Relaxed structures from a DFT study of interstitial F in amorphous In2O3

They can include metastable forms and reference structures, such as a clean host or a free molecule. Learned potentials proposed many of the starting structures, and made any amorphous part.

A periodic cell (FIn72O108, charge -1), relaxed in r2SCAN:
181
Lattice="13.4625 0 0 0 13.4625 0 0 0 13.4625" pbc="T T T"
In 0.494 3.016 0.006
O 3.957 8.418 0.01
In 5.05 3.254 0.1
O 11.769 6.896 0.273
O 7.258 7.107 0.323
O 12.457 9.598 0.32
O 3.158 11.46 0.373
In 7.096 13.443 0.419
O 12.31 4.224 0.614
O 9.442 4.623 0.646
O 5.525 1.232 0.696
O 1.092 7.232 0.681
In 4.865 10.281 0.672
In 12.468 0.133 0.794
In 5.275 6.847 0.807
In 8.17 10.611 0.831
O 10.925 1.663 0.957
O 0.363 12.015 1.113
O 1.562 4.371 1.191
O 8.234 1.653 1.289
In 10.886 8.402 1.356
F 6.729 4.093 1.451
O 6.078 11.758 1.496
O 3.142 0.441 1.717
In 8.191 5.913 1.717
In 13.124 5.948 1.706
O 3.492 6.362 1.717
O 0.138 1.877 1.83
O 8.486 12.417 1.791
In 2.582 8.219 1.931
O 3.938 3.122 1.997
In 9.773 0.407 2.312
In 13.008 10.226 2.341
In 2.278 11.987 2.251
O 1.614 9.968 2.407
In 11.8 2.91 2.471
O 4.646 9.135 2.517
O 9.663 7.175 2.629
In 4.966 1.409 2.771
In 1.986 1.814 2.828
O 6.288 6.407 2.781
O 12.72 8.062 2.783
O 7.78 9.763 2.827
O 10.725 10.034 2.763
In 8.071 2.936 2.901
In 2.854 4.769 2.858
O 11.622 13.072 2.86
O 0.945 5.816 3.345
O 11.906 4.825 3.399
O 9.935 2.169 3.521
In 6.332 8.355 3.55
In 6.921 11.718 3.508
O 8.373 4.865 3.638
O 1.38 13.41 3.618
O 6.355 0.244 3.795
O 3.652 11.655 3.796
O 6.309 2.896 3.965
In 9.48 8.785 4.131
O 2.529 8.026 4.153
O 1.86 3.383 4.257
In 10.2 5.642 4.331
O 12.951 11.183 4.325
In 10.824 11.571 4.293
O 3.619 1.407 4.435
In 0.457 7.653 4.421
O 12.518 2.188 4.485
In 6.261 5.002 4.479
O 8.811 12.336 4.47
In 13.049 0.091 4.562
O 4.141 4.971 4.556
In 3.812 9.732 4.585
In 0.129 4.411 4.798
O 7.798 7.905 4.999
O 5.915 10.561 5.148
In 2.935 13.009 5.156
O 10.73 7.361 5.288
O 5.025 7.96 5.291
In 6.678 1.411 5.524
In 10.687 2.003 5.644
In 3.355 6.593 5.67
O 10.146 10.131 5.706
O 11.313 13.207 5.776
In 3.282 3.014 5.885
O 1.119 6.218 5.861
O 10.335 4.219 5.95
O 8.589 2.033 6.068
O 2.455 10.28 6.142
O 13.253 8.727 6.165
In 0.39 10.769 6.218
O 1.031 12.802 6.188
O 6.805 4.62 6.48
In 8.658 12.137 6.491
In 6.672 8.686 6.559
O 13.062 4.06 6.706
O 5.106 2.195 6.752
In 11.207 8.676 6.856
O 6.81 13.228 6.866
O 3.957 12.82 7
O 1.917 1.932 7.093
In 8.593 3.839 7.222
O 3.764 4.767 7.171
In 5.666 11.449 7.201
O 7.654 10.485 7.417
O 2.949 7.483 7.522
In 11.487 5.068 7.587
O 11.482 1.736 7.662
In 0.699 7.242 7.658
O 4.996 9.571 7.872
In 0.074 2.478 7.995
O 12.614 11.005 7.964
In 11.658 13.023 8.007
In 2.031 13.394 8.008
In 5.494 3.895 8.07
O 12.096 7.013 8.115
In 2.921 9.594 8.051
O 6.935 7.557 8.239
O 9.722 12.281 8.207
In 5.241 0.63 8.327
O 9.556 5.437 8.284
O 10.095 8.728 8.624
O 0.089 0.225 8.749
O 1.141 5.544 8.845
In 3.137 5.872 8.928
O 1.184 8.831 8.949
O 8.851 2.68 8.992
In 9.071 10.447 9.111
O 2.198 11.42 9.065
O 12.161 3.906 9.248
O 5.605 12.183 9.315
O 5.915 2.21 9.359
In 8.182 6.421 9.442
O 3.396 0.713 9.477
O 6.867 4.748 9.484
In 5.765 8.563 9.661
In 10.72 2.509 9.784
In 0.195 10.418 9.799
O 4.032 4.237 9.933
O 0.891 2.464 9.994
In 11.207 7.545 10.009
O 4.249 7.11 10.207
O 11.28 0.592 10.359
O 7.519 9.7 10.382
In 3.697 12.131 10.418
In 7.479 2.761 10.541
In 0.22 4.744 10.462
In 2.907 2.547 10.557
O 4.436 9.965 10.739
In 0.015 0.433 10.82
O 10.054 11.211 10.784
O 6.759 7.103 10.988
O 12.253 9.069 10.976
In 5.541 5.357 11.096
O 9.512 6.962 11.121
O 12.355 6.184 11.237
In 6.463 11.249 11.307
O 13.115 11.784 11.317
In 3.118 8.459 11.498
O 10.373 3.581 11.623
O 1.737 6.876 11.56
In 9.767 13.123 11.583
O 2.175 13.008 11.716
O 8.528 1.374 11.84
O 1.394 9.62 11.79
O 1.48 4.106 11.958
O 5.069 12.586 12.038
O 6.519 3.712 12.109
In 8.043 8.257 12.171
In 11.362 10.609 12.283
In 13.46 7.952 12.435
O 3.57 2.182 12.454
O 7.979 12.179 12.489
O 13.387 1.201 12.685
In 10.926 5.316 12.652
In 1.261 11.412 12.765
O 4.478 5.325 12.945
O 6.637 9.793 13.016
In 3.707 0.212 13.184
In 2.353 5.675 13.181
O 10.954 12.487 13.227
In 9.412 2.682 13.26
O 9.553 9.32 13.343

A periodic cell (FIn72O108, charge -1), relaxed in HSE06:
181
Lattice="13.4625 0 0 0 13.4625 0 0 0 13.4625" pbc="T T T"
In 0.493 3.024 0.035
O 3.982 8.426 0.022
In 5.039 3.245 0.083
O 11.788 6.911 0.296
O 7.245 7.11 0.317
O 12.424 9.605 0.328
O 3.173 11.467 0.4
In 7.08 13.41 0.502
O 9.445 4.628 0.589
O 5.522 1.219 0.7
O 12.358 4.252 0.714
O 1.093 7.226 0.703
In 4.868 10.284 0.694
In 12.491 0.134 0.788
In 5.272 6.827 0.79
In 8.156 10.584 0.884
O 10.967 1.674 0.983
O 0.367 12.012 1.095
O 8.272 1.634 1.241
O 1.644 4.322 1.186
In 10.855 8.414 1.333
F 6.776 4.081 1.41
O 6.091 11.738 1.542
O 3.121 0.461 1.713
In 8.205 5.915 1.687
O 3.506 6.374 1.726
O 0.146 1.871 1.841
In 13.123 6.001 1.76
O 8.509 12.399 1.806
In 2.595 8.22 1.936
O 4.017 3.145 2.002
In 9.802 0.398 2.279
In 12.999 10.206 2.343
In 2.265 11.986 2.25
O 1.599 9.961 2.371
In 11.831 2.888 2.528
O 4.645 9.147 2.535
O 9.663 7.17 2.605
In 4.951 1.407 2.772
In 8.085 2.922 2.848
In 2.886 4.758 2.847
O 6.306 6.391 2.775
O 12.73 8.05 2.812
O 7.755 9.751 2.849
O 10.719 10.004 2.767
In 1.965 1.795 2.86
O 11.611 13.028 2.853
O 0.972 5.814 3.35
O 9.916 2.139 3.512
O 11.932 4.8 3.454
In 6.314 8.327 3.549
O 8.396 4.843 3.589
In 6.913 11.705 3.558
O 1.359 13.392 3.618
O 6.336 0.238 3.796
O 3.606 11.647 3.808
O 6.35 2.88 3.94
In 9.471 8.743 4.127
O 2.532 8.041 4.153
O 1.868 3.389 4.261
In 10.201 5.586 4.334
O 12.935 11.159 4.326
In 10.799 11.534 4.304
O 3.59 1.397 4.422
In 6.266 4.967 4.444
In 0.484 7.669 4.432
O 12.495 2.121 4.492
O 4.156 5.009 4.543
O 8.787 12.284 4.518
In 13.025 0.042 4.553
In 3.81 9.742 4.599
In 0.17 4.455 4.828
O 7.769 7.933 5.004
O 5.889 10.594 5.182
In 2.913 13.006 5.157
O 10.682 7.301 5.285
O 5.013 7.994 5.295
In 6.685 1.414 5.513
In 10.68 1.971 5.65
In 3.363 6.609 5.661
O 10.168 10.062 5.675
O 11.302 13.166 5.771
In 3.258 2.986 5.898
O 1.121 6.235 5.865
O 10.329 4.176 5.953
O 8.592 1.997 6.104
O 2.428 10.253 6.142
O 13.232 8.713 6.167
In 0.375 10.756 6.22
O 1.027 12.786 6.186
O 6.812 4.587 6.442
In 8.631 12.184 6.533
In 6.663 8.728 6.555
O 5.093 2.194 6.714
O 13.051 4.065 6.705
In 11.185 8.612 6.827
O 6.785 13.242 6.866
O 3.935 12.826 6.993
O 1.894 1.92 7.09
In 8.596 3.834 7.211
O 3.755 4.745 7.16
In 5.652 11.464 7.226
O 7.648 10.514 7.43
O 2.94 7.469 7.513
O 11.498 1.702 7.646
In 11.459 5.053 7.59
In 0.685 7.24 7.668
O 4.978 9.591 7.878
In 0.058 2.47 7.985
In 5.495 3.9 8.029
In 2.912 9.584 8.04
O 12.665 11.052 7.979
In 11.677 13.016 7.994
In 2.016 13.383 8.01
O 12.083 6.988 8.119
O 9.517 5.485 8.212
O 6.934 7.615 8.237
O 9.741 12.271 8.21
In 5.207 0.642 8.305
O 10.161 8.789 8.615
O 0.098 0.238 8.772
O 1.136 5.58 8.88
In 3.131 5.86 8.91
O 1.174 8.845 8.924
O 8.889 2.786 9.025
In 9.074 10.448 9.118
O 2.212 11.417 9.066
O 12.134 3.89 9.226
O 5.964 2.217 9.268
O 5.585 12.215 9.311
In 8.153 6.437 9.41
O 3.385 0.726 9.466
O 6.826 4.78 9.458
In 5.749 8.578 9.664
In 10.721 2.497 9.836
In 0.213 10.426 9.797
O 4.01 4.226 9.921
O 0.886 2.497 9.979
In 11.208 7.572 10.013
O 4.227 7.11 10.186
O 11.29 0.584 10.362
In 0.177 4.731 10.444
O 7.496 9.741 10.382
In 3.699 12.13 10.411
In 2.889 2.545 10.546
In 7.454 2.777 10.511
O 4.429 9.955 10.738
In 13.455 0.438 10.83
O 10.03 11.21 10.813
O 6.723 7.116 10.984
O 9.454 7.06 11.021
O 12.274 9.075 10.99
In 5.508 5.367 11.073
O 12.338 6.193 11.24
In 6.471 11.28 11.328
O 13.139 11.782 11.316
In 3.135 8.461 11.518
O 1.748 6.908 11.606
In 9.761 13.13 11.58
O 8.655 1.471 11.727
O 10.596 3.542 11.698
O 2.192 13.001 11.722
O 1.41 9.626 11.811
O 1.394 4.14 11.977
O 5.036 12.563 12.038
O 6.462 3.701 12.059
In 8.015 8.27 12.154
In 11.392 10.639 12.269
O 3.567 2.179 12.433
In 0.015 7.966 12.448
O 7.949 12.279 12.476
O 13.416 1.208 12.692
In 11.037 5.277 12.727
In 1.29 11.418 12.765
O 4.462 5.325 12.934
O 6.645 9.836 13.03
In 3.701 0.219 13.183
In 9.483 2.672 13.242
In 2.336 5.666 13.188
O 10.975 12.515 13.204
O 9.51 9.315 13.359
